Relaxed structures: Pm-3n Mo3Ge(100) on Pca21 ZrO2(100)

1 cell of Mo3Ge(100) on 1 of ZrO2(100), with [001] along [010]; the film is strained by +3.1% and +2.7% in the plane and −1.2% along its normal. The learned potential PET-MAD placed the film on the substrate, for up to three pairs of terminations. DFT then relaxed up to 6 Å on each side of the interface, with the rest of the substrate held and the rest of the film rigid, and the same atoms of each slab alone.

The interface (5 Ge, 15 Mo, 28 O and 14 Zr atoms), relaxed in r2SCAN+rVV10:
62
Lattice="5.0641 0 0 0 5.0854 0 0 0 43.2" pbc="T T F"
O 0.026 3.837 6.697
O 2.509 1.144 6.879
Zr 1.216 2.555 7.646
Zr 3.831 5.036 7.802
O 2.74 3.485 8.501
O 0.097 1.267 8.758
O 0.111 3.8 9.295
O 2.765 0.863 9.624
Zr 3.851 2.543 10.243
Zr 1.19 5.065 10.531
O 2.205 3.311 11.126
O 4.886 1.264 11.545
O 4.88 3.803 11.866
O 2.175 0.709 12.337
Zr 1.179 2.551 12.873
Zr 3.885 0.008 13.197
O 2.889 3.252 13.733
O 0.195 1.272 14.261
O 0.195 3.814 14.445
O 2.889 0.709 14.973
Zr 3.885 2.551 15.509
Zr 1.179 0.008 15.833
O 2.175 3.252 16.369
O 4.869 1.272 16.897
O 4.869 3.814 17.081
O 2.175 0.709 17.609
Zr 1.179 2.551 18.145
Zr 3.885 0.008 18.469
O 2.889 3.252 19.005
O 0.193 1.276 19.518
O 0.174 3.828 19.741
O 2.892 0.711 20.265
Zr 3.87 2.556 20.791
Zr 1.186 0.001 21.106
O 2.164 3.254 21.586
O 4.873 1.285 22.146
O 4.935 3.852 22.446
O 2.16 0.725 22.951
Zr 1.172 2.504 23.474
Zr 3.878 0.015 23.704
O 2.89 3.338 24.027
O 0.053 1.304 24.776
Mo 3.727 2.657 25.754
Ge 3.246 0.009 26.833
Mo 0.794 1.321 26.819
Mo 0.772 3.816 26.98
Mo 3.327 2.52 28.124
Mo 2.077 0.011 29.302
Mo 4.616 0.01 29.289
Ge 0.798 2.518 29.312
Mo 3.346 2.561 30.553
Ge 3.351 0.012 31.723
Mo 0.82 1.287 31.725
Mo 0.817 3.824 31.724
Mo 3.354 2.555 33.004
Ge 0.822 2.555 34.047
Mo 2.086 0.011 34.099
Mo 4.613 0.011 34.096
Mo 3.357 2.556 35.527
Mo 0.827 1.238 36.268
Mo 0.823 3.869 36.268
Ge 3.356 0.012 36.475

The strained slab of Pm-3n Mo3Ge(100) alone (5 Ge and 15 Mo atoms), relaxed in r2SCAN+rVV10:
20
Lattice="5.0641 0 0 0 5.0854 0 0 0 24" pbc="T T F"
Mo 3.785 2.66 6.65
Ge 3.183 0.118 7.572
Mo 0.705 1.404 7.86
Mo 0.705 3.919 7.86
Mo 3.28 2.661 8.931
Mo 2.058 0.118 10.156
Mo 4.567 0.118 10.152
Ge 0.741 2.661 10.196
Mo 3.273 2.661 11.406
Ge 3.294 0.118 12.587
Mo 0.764 1.393 12.589
Mo 0.761 3.93 12.588
Mo 3.297 2.661 13.868
Ge 0.766 2.661 14.911
Mo 2.03 0.117 14.964
Mo 4.556 0.117 14.961
Mo 3.301 2.662 16.392
Mo 0.771 1.344 17.132
Mo 0.767 3.975 17.132
Ge 3.3 0.118 17.339

The interface (5 Ge, 15 Mo, 28 O and 14 Zr atoms), relaxed in r2SCAN+rVV10:
62
Lattice="5.0641 0 0 0 5.0854 0 0 0 44.8" pbc="T T F"
O 0.026 3.837 7.288
O 2.509 1.144 7.47
Zr 1.216 2.555 8.237
Zr 3.831 5.036 8.393
O 2.74 3.485 9.092
O 0.097 1.267 9.349
O 0.111 3.8 9.886
O 2.765 0.863 10.215
Zr 3.851 2.543 10.834
Zr 1.19 5.065 11.122
O 2.205 3.311 11.717
O 4.886 1.264 12.136
O 4.88 3.803 12.457
O 2.175 0.709 12.928
Zr 1.179 2.551 13.464
Zr 3.885 0.008 13.789
O 2.889 3.252 14.325
O 0.195 1.272 14.852
O 0.195 3.814 15.036
O 2.889 0.709 15.564
Zr 3.885 2.551 16.1
Zr 1.179 0.008 16.424
O 2.175 3.252 16.96
O 4.869 1.272 17.488
O 4.869 3.814 17.672
O 2.175 0.709 18.2
Zr 1.179 2.551 18.736
Zr 3.885 0.008 19.06
O 2.889 3.252 19.596
O 0.19 1.269 20.096
O 0.174 3.821 20.346
O 2.878 0.731 20.846
Zr 3.87 2.549 21.387
Zr 1.183 0 21.692
O 2.199 3.293 22.213
O 4.891 1.276 22.699
O 4.936 3.874 23.086
O 2.182 0.755 23.519
Zr 1.177 2.504 24.028
Zr 3.863 0.063 24.349
O 2.868 3.415 24.753
O 4.734 1.665 25.28
Mo 2.81 2.87 26.712
Ge 1.725 0.283 26.874
Mo 0.428 2.838 26.891
Mo 4.248 0.229 27.792
Ge 4.142 2.804 29.144
Mo 1.633 1.579 29.215
Mo 1.658 4.093 29.229
Mo 4.169 0.283 30.28
Ge 1.633 0.274 31.576
Mo 0.363 2.815 31.574
Mo 2.902 2.817 31.574
Mo 4.165 0.275 32.754
Mo 1.633 1.515 34.03
Ge 4.166 2.819 33.961
Mo 1.633 4.12 34.034
Mo 4.167 0.276 35.221
Mo 0.378 2.827 36.317
Mo 2.89 2.824 36.32
Ge 1.63 0.285 36.762
Mo 4.157 0.243 37.476

The strained slab of Pm-3n Mo3Ge(100) alone (5 Ge and 15 Mo atoms), relaxed in r2SCAN+rVV10:
20
Lattice="5.0641 0 0 0 5.0854 0 0 0 24" pbc="T T F"
Ge 1.537 0.377 6.565
Mo 0.311 2.918 6.829
Mo 2.764 2.921 6.829
Mo 4.069 0.376 7.601
Mo 1.538 1.636 9.032
Mo 1.538 4.203 9.033
Ge 4.07 2.919 9.07
Mo 4.07 0.376 10.134
Ge 1.537 0.377 11.428
Mo 0.268 2.918 11.426
Mo 2.807 2.92 11.427
Mo 4.07 0.378 12.606
Ge 4.071 2.922 13.814
Mo 1.538 1.618 13.882
Mo 1.538 4.223 13.886
Mo 4.072 0.379 15.073
Mo 0.282 2.93 16.169
Mo 2.795 2.927 16.173
Ge 1.535 0.388 16.615
Mo 4.062 0.346 17.328
